Relaxed structures from a DFT study of Zn at the Σ7 (21-30)[0001] symmetric tilt grain boundary in hcp Ru

They can include metastable forms and reference structures, such as a clean host or a free molecule. Learned potentials proposed many of the starting structures, and made any amorphous part.

A periodic cell (Ru107Zn), relaxed in r2SCAN with the first 16 atoms held:
108
Lattice="4.2623 7.1544 0 -4.2623 7.1544 0 0 0 24.4834" pbc="T T T"
Ru 1.066 2.713 0.559
Ru -1.065 4.311 0.594
Ru 1.066 9.867 0.559
Ru -1.065 11.465 0.594
Ru -3.196 7.284 0.99
Ru 1.066 7.285 0.99
Ru -1.065 8.839 1.774
Ru 3.197 8.84 1.774
Ru 1.066 2.329 22.514
Ru 1.066 9.484 22.514
Ru -1.065 6.449 23.426
Ru 3.197 6.448 23.426
Ru 1.066 4.989 23.677
Ru 1.066 12.144 23.677
Ru -1.065 8.812 23.876
Ru 3.197 8.812 23.876
Ru 1.066 4.816 2.066
Ru 1.066 11.97 2.066
Ru -1.065 6.303 2.335
Ru 3.197 6.302 2.337
Ru 1.066 2.239 3.127
Ru 1.066 9.393 3.127
Ru -1.065 3.787 3.3
Ru -1.066 10.941 3.299
Ru -3.196 6.851 3.828
Ru 1.066 6.851 3.828
Ru -1.065 8.368 4.285
Ru 3.198 8.367 4.284
Ru 1.067 4.3 4.77
Ru 1.065 11.455 4.77
Ru -1.065 5.841 5.028
Ru 3.198 5.841 5.03
Ru -3.196 8.888 5.733
Ru 1.066 8.887 5.733
Ru -1.065 3.268 5.977
Ru -1.065 10.421 5.981
Ru -3.196 6.353 6.513
Ru 1.065 6.353 6.513
Ru -1.065 7.879 6.918
Ru 3.197 7.877 6.915
Ru 1.066 3.798 7.438
Ru 1.065 10.952 7.438
Ru -1.065 5.332 7.665
Ru -1.065 12.484 7.668
Ru -3.195 8.409 8.394
Ru 1.064 8.41 8.394
Ru -1.065 2.78 8.667
Ru -1.065 9.942 8.672
Ru -3.196 5.846 9.098
Ru 1.067 5.846 9.098
Ru -1.065 7.362 9.54
Ru 3.197 7.365 9.531
Ru 1.077 3.282 10.141
Ru 1.056 10.436 10.141
Ru -1.066 4.824 10.266
Ru -1.066 11.999 10.287
Ru -3.175 7.871 11.149
Ru 1.045 7.871 11.148
Ru -1.065 2.243 11.358
Ru -1.066 9.373 11.433
Ru -3.184 5.522 11.63
Ru 1.051 5.523 11.63
Ru 1.05 2.847 12.832
Ru -1.065 4.445 12.804
Ru 1.082 10.001 12.832
Ru -1.065 11.634 12.822
Zn 3.197 7.15 12.94
Ru -1.065 7.027 13.227
Ru -3.178 5.497 14.027
Ru 1.049 5.497 14.027
Ru -1.066 2.331 14.328
Ru -1.065 9.506 14.302
Ru -3.178 7.977 14.59
Ru 1.046 7.976 14.591
Ru -1.065 4.905 15.373
Ru -1.065 12.076 15.39
Ru 1.068 3.371 15.55
Ru 1.063 10.527 15.55
Ru 3.197 7.442 16.145
Ru -1.065 7.462 16.08
Ru -3.186 5.942 16.543
Ru 1.056 5.942 16.544
Ru -1.065 2.856 17.017
Ru -1.065 10.029 17.011
Ru -3.19 8.481 17.279
Ru 1.061 8.481 17.279
Ru -1.065 5.43 17.993
Ru 3.197 5.427 17.998
Ru 1.064 3.893 18.236
Ru 1.069 11.047 18.236
Ru -1.066 7.965 18.763
Ru 3.197 7.965 18.75
Ru -3.193 6.441 19.173
Ru 1.062 6.441 19.173
Ru -1.065 3.366 19.695
Ru -1.066 10.518 19.693
Ru 1.065 1.832 19.916
Ru 1.067 8.987 19.916
Ru -1.065 5.913 20.647
Ru 3.197 5.913 20.65
Ru 1.067 4.385 20.921
Ru 1.065 11.54 20.921
Ru -1.065 8.474 21.35
Ru 3.197 8.471 21.352
Ru -3.196 6.958 21.8
Ru 1.066 6.958 21.801
Ru -1.065 3.902 22.402
Ru -1.065 11.056 22.402

A periodic cell (Ru107Zn), relaxed in r2SCAN with the first 16 atoms held:
108
Lattice="4.2623 7.1544 0 -4.2623 7.1544 0 0 0 24.4834" pbc="T T T"
Ru 1.066 2.713 0.559
Ru -1.065 4.311 0.594
Ru 1.066 9.867 0.559
Ru -1.065 11.465 0.594
Ru -3.196 7.284 0.99
Ru 1.066 7.285 0.99
Ru -1.065 8.839 1.774
Ru 3.197 8.84 1.774
Ru 1.066 2.329 22.514
Ru 1.066 9.484 22.514
Ru -1.065 6.449 23.426
Ru 3.197 6.448 23.426
Ru 1.066 4.989 23.677
Ru 1.066 12.144 23.677
Ru -1.065 8.812 23.876
Ru 3.197 8.812 23.876
Ru 1.066 4.806 2.078
Ru 1.066 11.961 2.076
Ru -1.065 6.295 2.352
Ru 3.196 6.295 2.352
Ru 1.065 2.219 3.136
Ru 1.065 9.373 3.137
Ru -1.066 3.77 3.307
Ru -1.065 10.925 3.307
Ru -3.197 6.83 3.848
Ru 1.066 6.83 3.85
Ru -1.065 8.342 4.296
Ru 3.196 8.342 4.296
Ru 1.065 4.269 4.785
Ru 1.065 11.424 4.785
Ru -1.062 5.812 5.046
Ru 3.193 5.811 5.046
Ru 1.065 8.849 5.756
Ru -3.197 8.853 5.754
Ru -1.064 3.234 6.002
Ru -1.068 10.389 6.002
Ru -3.198 6.314 6.52
Ru 1.064 6.31 6.547
Ru -1.066 7.832 6.942
Ru 3.196 7.832 6.942
Ru 1.065 3.757 7.477
Ru 1.064 10.915 7.462
Ru -1.066 5.294 7.684
Ru -1.067 12.449 7.685
Ru 1.064 8.346 8.434
Ru -3.198 8.361 8.428
Ru -1.071 2.722 8.677
Ru -1.062 9.876 8.677
Ru -3.197 5.819 9.099
Ru 1.065 5.816 9.142
Ru -1.059 7.323 9.618
Ru 3.188 7.323 9.617
Ru 1.065 3.17 10.14
Ru 1.065 10.341 10.168
Ru -1.118 4.762 10.279
Ru -1.016 11.916 10.279
Ru -3.198 7.902 11.268
Ru 1.065 7.891 11.286
Ru -1.07 2.18 11.462
Ru -1.064 9.335 11.461
Zn 1.065 5.368 11.563
Ru -3.199 5.51 11.607
Ru 1.064 2.918 12.838
Ru -1.112 4.493 12.782
Ru -1.022 11.647 12.783
Ru 1.064 10.073 12.854
Ru -1.085 7.103 13.175
Ru 3.212 7.101 13.176
Ru -3.198 5.537 14.009
Ru 1.063 5.546 13.954
Ru -1.065 2.391 14.309
Ru -1.068 9.545 14.309
Ru -3.198 8.064 14.549
Ru 1.064 8.052 14.541
Ru -1.069 4.965 15.351
Ru -1.065 12.12 15.35
Ru 1.064 3.434 15.518
Ru 1.064 10.58 15.54
Ru -1.066 7.502 16.05
Ru 3.195 7.502 16.05
Ru -3.198 5.982 16.522
Ru 1.065 5.969 16.486
Ru -1.064 2.902 17.001
Ru -1.07 10.056 17.001
Ru -3.198 8.513 17.258
Ru 1.065 8.508 17.259
Ru -1.063 5.46 17.967
Ru 3.192 5.46 17.967
Ru 1.065 3.927 18.222
Ru 1.065 11.081 18.219
Ru -1.066 7.993 18.741
Ru 3.195 7.993 18.741
Ru 1.065 6.468 19.15
Ru -3.198 6.467 19.157
Ru -1.067 3.389 19.678
Ru -1.066 10.544 19.677
Ru 1.065 1.859 19.9
Ru 1.065 9.011 19.901
Ru -1.065 5.929 20.631
Ru 3.195 5.929 20.632
Ru 1.065 4.398 20.909
Ru 1.066 11.554 20.913
Ru -1.065 8.491 21.338
Ru 3.197 8.49 21.337
Ru -3.197 6.968 21.789
Ru 1.066 6.968 21.79
Ru -1.065 3.908 22.397
Ru -1.065 11.062 22.397

A periodic cell (Ru107Zn), relaxed in r2SCAN with the first 16 atoms held:
108
Lattice="4.2623 7.1544 0 -4.2623 7.1544 0 0 0 24.4834" pbc="T T T"
Ru 1.066 2.713 0.559
Ru -1.065 4.311 0.594
Ru 1.066 9.867 0.559
Ru -1.065 11.465 0.594
Ru -3.196 7.284 0.99
Ru 1.066 7.285 0.99
Ru -1.065 8.839 1.774
Ru 3.197 8.84 1.774
Ru 1.066 2.329 22.514
Ru 1.066 9.484 22.514
Ru -1.065 6.449 23.426
Ru 3.197 6.448 23.426
Ru 1.066 4.989 23.677
Ru 1.066 12.144 23.677
Ru -1.065 8.812 23.876
Ru 3.197 8.812 23.876
Ru 1.066 4.808 2.068
Ru 1.067 11.963 2.068
Ru -1.065 6.296 2.337
Ru 3.197 6.295 2.341
Ru 1.067 2.217 3.129
Ru 1.065 9.371 3.129
Ru -1.065 3.769 3.298
Ru -1.065 10.927 3.295
Ru -3.199 6.83 3.834
Ru 1.07 6.83 3.834
Ru -1.065 8.341 4.303
Ru 3.198 8.343 4.289
Ru 1.069 4.272 4.773
Ru 1.064 11.427 4.773
Ru -1.064 5.814 5.026
Ru 3.198 5.817 5.034
Ru -3.199 8.86 5.743
Ru 1.07 8.86 5.742
Ru -1.064 3.251 6.005
Ru -1.064 10.388 5.996
Ru -3.2 6.317 6.512
Ru 1.071 6.317 6.511
Ru -1.064 7.828 6.879
Ru 3.198 7.838 6.921
Ru 1.066 3.764 7.449
Ru 1.067 10.919 7.448
Ru -1.064 5.296 7.658
Ru -1.064 12.431 7.67
Ru -3.216 8.347 8.409
Ru 1.088 8.347 8.409
Ru -1.064 2.728 8.676
Ru -1.064 9.892 8.669
Ru -3.224 5.824 9.092
Ru 1.097 5.824 9.092
Ru 3.198 7.343 9.596
Zn -1.064 7.35 9.706
Ru 1.08 3.214 10.153
Ru -1.064 4.751 10.236
Ru 1.055 10.369 10.153
Ru -1.064 11.952 10.28
Ru -3.251 7.905 11.266
Ru 1.123 7.904 11.266
Ru -1.064 2.23 11.445
Ru -1.064 9.364 11.467
Ru -3.16 5.508 11.606
Ru 1.03 5.508 11.605
Ru -1.064 4.497 12.807
Ru -1.064 11.642 12.791
Ru 1.07 2.912 12.852
Ru 1.065 10.066 12.852
Ru -1.064 7.069 13.237
Ru 3.198 7.072 13.251
Ru -3.203 5.513 14.005
Ru 1.074 5.513 14.005
Ru -1.064 2.398 14.32
Ru -1.064 9.541 14.316
Ru -3.201 8.052 14.577
Ru 1.073 8.052 14.577
Ru -1.064 4.958 15.371
Ru -1.064 12.117 15.368
Ru 1.068 3.417 15.55
Ru 1.065 10.572 15.55
Ru -1.064 7.5 16.066
Ru 3.198 7.501 16.075
Ru -3.194 5.981 16.526
Ru 1.066 5.981 16.526
Ru -1.064 2.896 17.019
Ru -1.064 10.051 17.018
Ru -3.194 8.508 17.276
Ru 1.066 8.508 17.276
Ru -1.064 5.458 17.984
Ru 3.198 5.459 17.981
Ru 1.067 3.924 18.233
Ru 1.066 11.079 18.233
Ru -1.065 7.99 18.755
Ru 3.197 7.992 18.756
Ru -3.195 6.465 19.166
Ru 1.067 6.465 19.166
Ru -1.065 3.388 19.688
Ru -1.065 10.543 19.688
Ru 1.067 1.857 19.911
Ru 1.067 9.011 19.911
Ru -1.065 5.928 20.643
Ru 3.197 5.927 20.643
Ru 1.067 4.399 20.92
Ru 1.066 11.553 20.92
Ru -1.065 8.488 21.346
Ru 3.198 8.488 21.345
Ru -3.196 6.968 21.797
Ru 1.066 6.968 21.797
Ru -1.065 3.907 22.402
Ru -1.065 11.061 22.401

A periodic cell (Ru107Zn), relaxed in r2SCAN with the first 16 atoms held:
108
Lattice="4.2623 7.1544 0 -4.2623 7.1544 0 0 0 24.4834" pbc="T T T"
Ru 1.066 2.713 0.559
Ru -1.065 4.311 0.594
Ru 1.066 9.867 0.559
Ru -1.065 11.465 0.594
Ru -3.196 7.284 0.99
Ru 1.066 7.285 0.99
Ru -1.065 8.839 1.774
Ru 3.197 8.84 1.774
Ru 1.066 2.329 22.514
Ru 1.066 9.484 22.514
Ru -1.065 6.449 23.426
Ru 3.197 6.448 23.426
Ru 1.066 4.989 23.677
Ru 1.066 12.144 23.677
Ru -1.065 8.812 23.876
Ru 3.197 8.812 23.876
Ru 1.067 4.811 2.073
Ru 1.066 11.966 2.074
Ru -1.065 6.301 2.345
Ru 3.197 6.3 2.345
Ru 1.066 2.235 3.133
Ru 1.066 9.389 3.133
Ru -1.065 3.782 3.308
Ru -1.065 10.935 3.31
Ru -3.196 6.846 3.84
Ru 1.067 6.846 3.84
Ru -1.064 8.364 4.293
Ru 3.198 8.363 4.294
Ru 1.067 4.293 4.783
Ru 1.067 11.447 4.783
Ru -1.064 5.837 5.041
Ru 3.198 5.835 5.044
Ru -3.195 8.878 5.747
Ru 1.066 8.879 5.747
Ru -1.064 3.259 5.997
Ru -1.065 10.417 5.997
Ru -3.198 6.343 6.529
Ru 1.068 6.343 6.529
Ru -1.065 7.868 6.934
Ru 3.198 7.869 6.935
Ru 1.066 3.791 7.456
Ru 1.066 10.945 7.456
Ru -1.064 5.321 7.678
Ru -1.065 12.473 7.705
Ru -3.198 8.399 8.41
Ru 1.069 8.4 8.411
Ru -1.065 2.771 8.69
Ru -1.065 9.928 8.7
Ru -3.202 5.844 9.117
Ru 1.074 5.844 9.117
Ru -1.064 7.361 9.574
Ru 3.197 7.365 9.577
Ru 1.059 3.261 10.177
Ru 1.074 10.415 10.177
Ru -1.065 4.845 10.271
Ru -1.064 11.969 10.315
Ru -3.194 7.883 11.204
Ru 1.066 7.882 11.204
Ru -1.065 2.182 11.429
Ru -1.064 9.322 11.401
Ru -3.159 5.491 11.633
Ru 1.03 5.49 11.633
Ru 1.036 2.875 12.836
Ru -1.065 4.458 12.81
Ru 1.098 10.029 12.836
Zn -1.065 11.605 12.815
Ru -1.065 7.079 13.174
Ru 3.197 7.096 13.186
Ru -3.151 5.492 14.007
Ru 1.021 5.492 14.008
Ru -1.064 2.326 14.316
Ru -1.065 9.491 14.349
Ru -3.196 8.015 14.554
Ru 1.065 8.015 14.554
Ru -1.065 12.078 15.345
Ru -1.065 4.937 15.385
Ru 1.059 3.39 15.526
Ru 1.073 10.544 15.526
Ru -1.065 7.483 16.047
Ru 3.197 7.467 16.042
Ru -3.196 5.955 16.524
Ru 1.067 5.955 16.525
Ru -1.065 2.873 17.004
Ru -1.065 10.027 16.992
Ru -3.202 8.484 17.265
Ru 1.073 8.484 17.265
Ru -1.065 5.433 17.983
Ru 3.198 5.435 17.956
Ru 1.068 3.902 18.222
Ru 1.065 11.057 18.223
Ru -1.065 7.969 18.747
Ru 3.197 7.97 18.751
Ru -3.198 6.448 19.155
Ru 1.068 6.448 19.155
Ru -1.065 3.37 19.682
Ru -1.065 10.529 19.683
Ru 1.068 1.839 19.905
Ru 1.065 8.993 19.905
Ru -1.065 5.919 20.636
Ru 3.197 5.916 20.631
Ru 1.066 4.389 20.912
Ru 1.066 11.544 20.912
Ru -1.064 8.48 21.341
Ru 3.198 8.48 21.341
Ru -3.198 6.96 21.79
Ru 1.068 6.96 21.791
Ru -1.065 3.905 22.398
Ru -1.065 11.058 22.396

A periodic cell (Ru107Zn), relaxed in r2SCAN with the first 16 atoms held:
108
Lattice="4.2623 7.1544 0 -4.2623 7.1544 0 0 0 24.4834" pbc="T T T"
Ru 1.066 2.713 0.559
Ru -1.065 4.311 0.594
Ru 1.066 9.867 0.559
Ru -1.065 11.465 0.594
Ru -3.196 7.284 0.99
Ru 1.066 7.285 0.99
Ru -1.065 8.839 1.774
Ru 3.197 8.84 1.774
Ru 1.066 2.329 22.514
Ru 1.066 9.484 22.514
Ru -1.065 6.449 23.426
Ru 3.197 6.448 23.426
Ru 1.066 4.989 23.677
Ru 1.066 12.144 23.677
Ru -1.065 8.812 23.876
Ru 3.197 8.812 23.876
Ru 1.067 4.807 2.075
Ru 1.066 11.962 2.073
Ru -1.064 6.295 2.344
Ru 3.196 6.295 2.344
Ru 1.066 2.219 3.133
Ru 1.066 9.373 3.132
Ru -1.065 3.769 3.303
Ru -1.065 10.924 3.303
Ru -3.196 6.83 3.835
Ru 1.067 6.832 3.84
Ru -1.064 8.345 4.294
Ru 3.198 8.345 4.294
Ru 1.067 4.273 4.773
Ru 1.067 11.428 4.773
Ru -1.063 5.814 5.033
Ru 3.197 5.814 5.034
Ru -3.196 8.852 5.755
Ru 1.067 8.853 5.75
Ru -1.069 3.239 5.994
Ru -1.06 10.393 5.994
Ru -3.196 6.32 6.51
Ru 1.066 6.319 6.521
Ru -1.06 7.833 6.934
Ru 3.193 7.833 6.933
Ru 1.067 3.763 7.447
Ru 1.067 10.923 7.461
Ru -1.067 5.29 7.668
Ru -1.061 12.444 7.668
Ru -3.195 8.362 8.381
Ru 1.067 8.354 8.426
Ru -1.064 2.728 8.678
Ru -1.065 9.883 8.678
Ru -3.195 5.829 9.095
Ru 1.067 5.787 9.105
Ru -1.049 7.334 9.652
Ru 3.184 7.334 9.652
Ru 1.067 3.243 10.132
Ru 1.067 10.386 10.142
Ru -1.058 4.774 10.254
Ru -1.071 11.929 10.254
Ru 1.068 7.949 11.291
Zn -3.195 7.966 11.298
Ru -1.094 2.257 11.445
Ru -1.034 9.41 11.447
Ru -3.196 5.485 11.578
Ru 1.066 5.525 11.606
Ru -1.067 4.534 12.81
Ru 1.067 10.116 12.842
Ru -1.062 11.688 12.81
Ru 1.067 2.989 12.87
Ru -1.023 7.101 13.157
Ru 3.156 7.101 13.156
Ru 1.067 5.524 14.006
Ru -3.195 5.577 13.988
Ru -1.062 2.412 14.3
Ru -1.066 9.566 14.3
Ru -3.196 8.078 14.572
Ru 1.066 8.078 14.556
Ru -1.07 4.973 15.375
Ru -1.058 12.127 15.375
Ru 1.066 10.597 15.535
Ru 1.067 3.435 15.556
Ru -1.061 7.517 16.06
Ru 3.196 7.517 16.061
Ru -3.195 5.999 16.526
Ru 1.067 5.998 16.521
Ru -1.068 2.913 17.013
Ru -1.06 10.067 17.014
Ru -3.195 8.523 17.263
Ru 1.067 8.523 17.264
Ru -1.064 5.471 17.981
Ru 3.197 5.471 17.981
Ru 1.067 3.938 18.231
Ru 1.067 11.093 18.23
Ru -1.065 8.001 18.746
Ru 3.197 8.001 18.746
Ru -3.195 6.474 19.165
Ru 1.067 6.476 19.166
Ru -1.065 3.397 19.683
Ru -1.064 10.551 19.683
Ru 1.067 1.865 19.905
Ru 1.067 9.021 19.905
Ru -1.065 5.934 20.643
Ru 3.198 5.934 20.643
Ru 1.066 4.404 20.918
Ru 1.066 11.559 20.919
Ru -1.064 8.495 21.34
Ru 3.198 8.495 21.34
Ru -3.196 6.973 21.795
Ru 1.066 6.973 21.795
Ru -1.064 3.909 22.4
Ru -1.065 11.063 22.4

A periodic cell (Ru107Zn), relaxed in r2SCAN with the first 16 atoms held:
108
Lattice="4.2623 7.1544 0 -4.2623 7.1544 0 0 0 24.4834" pbc="T T T"
Ru 1.066 2.713 0.559
Ru -1.065 4.311 0.594
Ru 1.066 9.867 0.559
Ru -1.065 11.465 0.594
Ru -3.196 7.284 0.99
Ru 1.066 7.285 0.99
Ru -1.065 8.839 1.774
Ru 3.197 8.84 1.774
Ru 1.066 2.329 22.514
Ru 1.066 9.484 22.514
Ru -1.065 6.449 23.426
Ru 3.197 6.448 23.426
Ru 1.066 4.989 23.677
Ru 1.066 12.144 23.677
Ru -1.065 8.812 23.876
Ru 3.197 8.812 23.876
Ru 1.066 4.815 2.074
Ru 1.067 11.97 2.074
Ru -1.065 6.303 2.344
Ru 3.197 6.303 2.344
Ru 1.067 2.241 3.136
Ru 1.066 9.395 3.136
Ru -1.065 3.787 3.308
Ru -1.065 10.942 3.308
Ru -3.196 6.851 3.839
Ru 1.066 6.853 3.838
Ru -1.065 8.371 4.297
Ru 3.198 8.371 4.297
Ru 1.066 4.301 4.785
Ru 1.066 11.456 4.783
Ru -1.064 5.844 5.046
Ru 3.197 5.844 5.046
Ru -3.196 8.89 5.752
Ru 1.066 8.888 5.751
Ru -1.065 3.27 5.999
Ru -1.064 10.425 5.999
Ru -3.196 6.357 6.528
Ru 1.066 6.359 6.534
Ru -1.064 7.881 6.941
Ru 3.197 7.881 6.941
Ru 1.066 3.807 7.454
Ru 1.066 10.96 7.457
Ru -1.062 5.335 7.688
Ru -1.067 12.49 7.688
Ru -3.196 8.416 8.422
Ru 1.066 8.408 8.42
Ru -1.062 2.789 8.689
Ru -1.067 9.944 8.689
Ru 1.067 5.839 9.142
Ru -3.195 5.856 9.116
Ru -1.067 7.376 9.592
Ru 3.2 7.376 9.592
Ru 1.067 3.299 10.175
Ru 1.067 10.447 10.157
Ru -1.067 4.847 10.294
Ru -1.063 12 10.294
Ru 1.067 7.908 11.204
Ru -3.195 7.953 11.229
Ru -1.062 2.23 11.434
Ru -1.067 9.385 11.433
Ru -3.197 5.538 11.632
Ru 1.067 5.537 11.663
Ru 1.066 2.928 12.844
Ru -1.103 4.491 12.833
Ru 1.066 10.065 12.82
Ru -1.027 11.646 12.834
Ru -1.157 7.098 13.124
Ru 3.286 7.098 13.122
Ru -3.196 5.504 14.014
Zn 1.065 5.511 14.067
Ru -1.069 2.36 14.293
Ru -1.061 9.514 14.293
Ru 1.065 8.034 14.525
Ru -3.197 8.053 14.541
Ru -1.101 4.898 15.372
Ru -1.03 12.053 15.371
Ru 1.065 10.502 15.541
Ru 1.066 3.328 15.562
Ru -1.055 7.456 16.033
Ru 3.187 7.456 16.032
Ru 1.066 5.948 16.527
Ru -3.196 5.959 16.534
Ru -1.066 2.859 17.013
Ru -1.064 10.013 17.012
Ru -3.196 8.484 17.242
Ru 1.066 8.466 17.246
Ru -1.067 5.433 17.977
Ru 3.199 5.433 17.978
Ru 1.066 3.896 18.212
Ru 1.066 11.053 18.217
Ru -1.067 7.96 18.743
Ru 3.198 7.96 18.743
Ru 1.066 6.432 19.146
Ru -3.197 6.437 19.166
Ru -1.065 3.364 19.678
Ru -1.066 10.518 19.678
Ru 1.066 1.83 19.906
Ru 1.066 8.985 19.901
Ru -1.063 5.91 20.637
Ru 3.195 5.91 20.637
Ru 1.066 4.383 20.915
Ru 1.066 11.537 20.913
Ru -1.063 8.473 21.34
Ru 3.196 8.473 21.34
Ru -3.196 6.958 21.788
Ru 1.066 6.957 21.788
Ru -1.065 3.902 22.401
Ru -1.065 11.057 22.401

A slab (Ru107Zn, net moment 3.5 μB), relaxed in r2SCAN with the first 16 atoms held:
108
Lattice="4.2623 7.1544 0 -4.2623 7.1544 0 0 0 36.46" pbc="T T F"
Ru 1.067 2.347 16.278
Ru 1.067 9.502 16.278
Ru -1.064 6.462 17.182
Ru 3.198 6.462 17.182
Ru 1.067 4.999 17.436
Ru 1.067 12.153 17.436
Ru -1.064 8.826 17.639
Ru 3.198 8.826 17.639
Ru 1.067 2.718 18.807
Ru -1.064 4.32 18.838
Ru 1.067 9.873 18.807
Ru -1.064 11.473 18.838
Ru -3.195 7.293 19.244
Ru 1.067 7.293 19.244
Ru -1.064 8.841 20.022
Ru 3.198 8.842 20.022
Ru -1.098 4.435 6.528
Ru -1.03 11.589 6.528
Zn 1.067 2.889 6.697
Ru 1.067 10.004 6.754
Ru -1.064 6.927 7.332
Ru 3.198 6.927 7.332
Ru -3.195 5.446 7.578
Ru 1.067 5.448 7.593
Ru -1.069 2.348 8.128
Ru -1.06 9.502 8.129
Ru -3.195 7.998 8.433
Ru 1.067 7.979 8.419
Ru -1.072 4.937 9.04
Ru -1.057 12.092 9.04
Ru 1.067 10.554 9.31
Ru 1.067 3.429 9.369
Ru -1.061 7.465 9.902
Ru 3.195 7.465 9.902
Ru -3.195 5.964 10.215
Ru 1.067 5.952 10.22
Ru -1.072 2.872 10.795
Ru -1.056 10.026 10.795
Ru -3.195 8.497 11.054
Ru 1.067 8.496 11.068
Ru -1.069 5.44 11.723
Ru 3.203 5.44 11.723
Ru 1.067 3.899 11.972
Ru 1.067 11.061 11.989
Ru -1.066 7.977 12.54
Ru 3.199 7.977 12.54
Ru -3.195 6.451 12.917
Ru 1.067 6.453 12.917
Ru -1.063 3.385 13.449
Ru -1.065 10.539 13.449
Ru 1.067 1.852 13.685
Ru 1.067 9.004 13.683
Ru -1.064 5.927 14.392
Ru 3.198 5.926 14.392
Ru 1.067 4.402 14.682
Ru 1.067 11.558 14.684
Ru -1.065 8.487 15.119
Ru 3.199 8.487 15.119
Ru -3.195 6.971 15.553
Ru 1.067 6.97 15.553
Ru -1.064 3.914 16.166
Ru -1.064 11.069 16.166
Ru 1.067 4.815 20.315
Ru 1.067 11.969 20.315
Ru -1.064 6.302 20.596
Ru 3.198 6.302 20.596
Ru 1.067 2.236 21.374
Ru 1.067 9.39 21.374
Ru -1.064 3.785 21.546
Ru -1.064 10.94 21.546
Ru -3.195 6.845 22.091
Ru 1.067 6.845 22.091
Ru -1.064 8.362 22.531
Ru 3.198 8.362 22.53
Ru 1.067 4.296 23.026
Ru 1.067 11.45 23.026
Ru -1.064 5.835 23.304
Ru 3.198 5.835 23.304
Ru -3.195 8.877 23.977
Ru 1.067 8.877 23.977
Ru -1.064 3.266 24.227
Ru -1.064 10.42 24.227
Ru -3.195 6.339 24.779
Ru 1.067 6.339 24.779
Ru -1.064 7.86 25.15
Ru 3.198 7.86 25.15
Ru 1.067 3.784 25.695
Ru 1.067 10.938 25.695
Ru -1.064 5.309 25.961
Ru -1.064 12.464 25.961
Ru -3.195 8.409 26.614
Ru 1.067 8.409 26.614
Ru -1.064 2.785 26.908
Ru -1.064 9.939 26.908
Ru -3.195 5.826 27.437
Ru 1.067 5.826 27.437
Ru -1.064 7.34 27.794
Ru 3.198 7.34 27.794
Ru 1.067 3.287 28.35
Ru 1.067 10.441 28.35
Ru -1.064 4.813 28.642
Ru -1.064 11.968 28.642
Ru -3.195 7.732 29.193
Ru 1.067 7.732 29.193
Ru -1.064 2.22 29.443
Ru -1.064 9.374 29.443
Ru -3.195 5.501 29.958
Ru 1.067 5.501 29.958

A slab (Ru107Zn, net moment 7 μB), relaxed in r2SCAN with the first 16 atoms held:
108
Lattice="4.2623 7.1544 0 -4.2623 7.1544 0 0 0 36.46" pbc="T T F"
Ru 1.067 2.347 16.278
Ru 1.067 9.502 16.278
Ru -1.064 6.462 17.182
Ru 3.198 6.462 17.182
Ru 1.067 4.999 17.436
Ru 1.067 12.153 17.436
Ru -1.064 8.826 17.639
Ru 3.198 8.826 17.639
Ru 1.067 2.718 18.807
Ru -1.064 4.32 18.838
Ru 1.067 9.873 18.807
Ru -1.064 11.473 18.838
Ru -3.195 7.293 19.244
Ru 1.067 7.293 19.244
Ru -1.064 8.841 20.022
Ru 3.198 8.842 20.022
Ru -1.064 4.442 6.503
Ru -1.064 11.597 6.504
Ru 1.067 2.882 6.757
Ru 1.067 10.036 6.757
Ru -1.064 6.93 7.323
Ru 3.198 6.93 7.323
Ru -3.196 5.443 7.581
Ru 1.067 5.443 7.581
Ru -1.064 2.341 8.143
Ru -1.064 9.495 8.143
Ru -3.196 8.003 8.433
Ru 1.067 8.003 8.432
Ru -1.064 4.933 9.028
Ru -1.064 12.088 9.028
Ru 1.067 3.41 9.304
Ru 1.067 10.564 9.304
Ru -1.064 7.469 9.899
Ru 3.198 7.469 9.899
Ru -3.196 5.951 10.221
Ru 1.067 5.951 10.221
Ru -1.064 2.875 10.799
Ru -1.064 10.029 10.799
Ru -3.196 8.494 11.066
Ru 1.067 8.494 11.066
Ru -1.064 5.438 11.724
Ru 3.198 5.438 11.724
Ru 1.067 3.908 11.991
Ru 1.067 11.062 11.99
Ru -1.064 7.978 12.538
Ru 3.198 7.978 12.538
Ru -3.195 6.455 12.91
Ru 1.067 6.455 12.911
Ru -1.064 3.386 13.449
Ru -1.064 10.541 13.449
Ru 1.067 1.853 13.683
Ru 1.067 9.008 13.683
Ru -1.064 5.928 14.39
Ru 3.198 5.928 14.39
Ru 1.067 4.403 14.683
Ru 1.067 11.557 14.684
Ru -1.064 8.488 15.117
Ru 3.198 8.488 15.116
Ru -3.195 6.971 15.552
Ru 1.067 6.971 15.552
Ru -1.064 3.916 16.167
Ru -1.064 11.07 16.167
Ru 1.067 4.814 20.32
Ru 1.067 11.97 20.316
Ru -1.064 6.303 20.599
Ru 3.198 6.303 20.599
Ru 1.067 2.238 21.375
Ru 1.067 9.393 21.376
Ru -1.065 3.786 21.545
Ru -1.064 10.94 21.545
Ru -3.195 6.849 22.093
Ru 1.067 6.847 22.094
Ru -1.063 8.363 22.531
Ru 3.196 8.363 22.531
Ru 1.067 4.297 23.022
Ru 1.067 11.45 23.025
Ru -1.06 5.835 23.304
Ru 3.194 5.835 23.304
Ru -3.196 8.881 23.972
Ru 1.067 8.881 23.976
Ru -1.062 3.268 24.223
Ru -1.067 10.422 24.223
Ru -3.195 6.339 24.782
Ru 1.067 6.331 24.809
Ru -1.067 7.859 25.147
Ru 3.201 7.859 25.147
Ru 1.067 3.786 25.705
Ru 1.067 10.946 25.688
Ru -1.068 5.312 25.97
Ru -1.06 12.466 25.97
Ru -3.196 8.414 26.617
Ru 1.067 8.395 26.625
Ru -1.067 2.776 26.906
Ru -1.062 9.93 26.907
Ru -3.196 5.845 27.431
Ru 1.067 5.854 27.421
Ru -1.067 7.348 27.776
Ru 3.201 7.348 27.776
Ru 1.067 3.296 28.345
Ru 1.067 10.41 28.364
Ru -1.117 4.793 28.625
Ru -1.012 11.947 28.625
Ru -3.195 7.739 29.209
Ru 1.067 7.837 29.196
Ru -1.031 2.233 29.434
Ru -1.098 9.388 29.434
Zn 1.067 5.334 29.991
Ru -3.196 5.476 29.959
